Relaxed crystal structures

ScZr6TaN8 (Fm-3m), relaxed in PBEsol:
{"group": "Fm-3m", "cell": {"a": 9.033}, "sites": [["Ta", "4a", 0, 0, 0], ["Sc", "4b", 0.5, 0.5, 0.5], ["Zr", "24d", 0, 0.25, 0.25], ["N", "8c", 0.25, 0.25, 0.25], ["N", "24e", 0.2472, 0, 0]]}

Sc2Zr9MoN12 (C2/m), relaxed in PBEsol:
{"group": "C2/m", "cell": {"a": 9.025, "b": 9.025, "c": 7.13, "beta": 108.13}, "sites": [["Mo", "2a", 0, 0, 0], ["Zr", "2b", 0, 0.5, 0], ["Zr", "4e", 0.25, 0.25, 0], ["Sc", "4i", 0.3312, 0, 0.3311], ["Zr", "4i", 0.8353, 0, 0.3277], ["Zr", "8j", 0.0837, 0.2483, 0.3332], ["N", "4i", 0.2533, 0, 0.0033], ["N", "4g", 0, 0.2513, 0], ["N", "4i", 0.0871, 0, 0.3362], ["N", "4i", 0.5835, 0, 0.3344], ["N", "8j", 0.3337, 0.2483, 0.3331]]}

Sc2Zr3MoN6 (C2/m), relaxed in PBEsol:
{"group": "C2/m", "cell": {"a": 8.943, "b": 8.956, "c": 7.077, "beta": 108.62}, "sites": [["Zr", "2a", 0, 0, 0], ["Zr", "2b", 0, 0.5, 0], ["Sc", "4e", 0.25, 0.25, 0], ["Mo", "4i", 0.3411, 0, 0.3478], ["Sc", "4i", 0.8351, 0, 0.3345], ["Zr", "8j", 0.0842, 0.2539, 0.3378], ["N", "4i", 0.2515, 0, 0.0056], ["N", "4g", 0, 0.2487, 0], ["N", "4i", 0.0851, 0, 0.3347], ["N", "4i", 0.5861, 0, 0.3274], ["N", "8j", 0.3326, 0.2534, 0.3305]]}

Sc2Zr3MoN6 (Cmmm), relaxed in PBEsol:
{"group": "Cmmm", "cell": {"a": 13.409, "b": 4.483, "c": 4.473}, "sites": [["Mo", "2a", 0, 0, 0], ["Zr", "2c", 0.5, 0, 0.5], ["Zr", "4g", 0.3366, 0, 0], ["Sc", "4h", 0.165, 0, 0.5], ["N", "2b", 0.5, 0, 0], ["N", "2d", 0, 0, 0.5], ["N", "4g", 0.1675, 0, 0], ["N", "4h", 0.3327, 0, 0.5]]}

Sc2Zr3WN6 (C2/m), relaxed in r2SCAN:
{"group": "C2/m", "cell": {"a": 9.002, "b": 9.007, "c": 7.112, "beta": 108.47}, "sites": [["Sc", "2a", 0, 0, 0], ["Sc", "2b", 0, 0.5, 0], ["Sc", "4e", 0.25, 0.25, 0], ["W", "4i", 0.3377, 0, 0.3436], ["Zr", "4i", 0.8327, 0, 0.332], ["Zr", "8j", 0.0829, 0.255, 0.335], ["N", "4i", 0.2516, 0, 0.0071], ["N", "4g", 0, 0.2494, 0], ["N", "4i", 0.0855, 0, 0.3295], ["N", "4i", 0.5795, 0, 0.3225], ["N", "8j", 0.3315, 0.2512, 0.3285]]}
